Relaxed crystal structures

SnNCl (Pmmn), relaxed in rev-vdW-DF2:
{"group": "Pmmn", "origin": 2, "cell": {"a": 4.175, "b": 3.5, "c": 8.076}, "sites": [["Sn", "2b", 0.25, 0.75, 0.1122], ["N", "2a", 0.25, 0.25, 0.945], ["Cl", "2a", 0.25, 0.25, 0.3494]]}

NaSnN (P63mc), relaxed in rev-vdW-DF2:
{"group": "P6_3mc", "cell": {"a": 3.344, "c": 11.043}, "sites": [["Na", "2a", 0, 0, 0], ["N", "2b", "1/3", "2/3", 0.1423], ["Sn", "2b", "1/3", "2/3", 0.7414]]}

NaSnN (P63mc), relaxed in rev-vdW-DF2:
{"group": "P6_3mc", "cell": {"a": 3.349, "c": 10.877}, "sites": [["Na", "2b", "1/3", "2/3", 0.5], ["N", "2b", "1/3", "2/3", 0.1442], ["Sn", "2a", 0, 0, 0.2442]]}

ZnNH (Pca21), relaxed in rev-vdW-DF2:
{"group": "Pca2_1", "cell": {"a": 6.462, "b": 3.535, "c": 5.764}, "sites": [["N", "4a", 0.3877, 0.8351, 0.2815], ["Zn", "4a", 0.3722, 0.9529, 0.6155], ["H", "4a", 0.3959, 0.5438, 0.2711]]}

LiSnN (R-3m), relaxed in r2SCAN:
{"group": "R-3m", "cell": {"a": 3.318, "c": 28.162}, "sites": [["N", "6c", 0, 0, 0.219], ["Li", "6c", 0, 0, 0.1431], ["Sn", "6c", 0, 0, 0.4027]]}

MgNH (P4/nmm), relaxed in vdW-DF-cx:
{"group": "P4/nmm", "origin": 2, "cell": {"a": 3.977, "c": 4.093}, "sites": [["Mg", "2a", 0.75, 0.25, 0], ["N", "2c", 0.25, 0.25, 0.1845], ["H", "2c", 0.25, 0.25, 0.4372]]}

MgNH (P4/nmm), relaxed in r2SCAN:
{"group": "P4/nmm", "origin": 2, "cell": {"a": 3.932, "c": 4.396}, "sites": [["Mg", "2a", 0.75, 0.25, 0], ["N", "2c", 0.25, 0.25, 0.1743], ["H", "2c", 0.25, 0.25, 0.407]]}

MgNH (P4/nmm), relaxed in rev-vdW-DF2:
{"group": "P4/nmm", "origin": 2, "cell": {"a": 3.96, "c": 4.302}, "sites": [["Mg", "2a", 0.75, 0.25, 0], ["N", "2c", 0.25, 0.25, 0.1789], ["H", "2c", 0.25, 0.25, 0.4189]]}
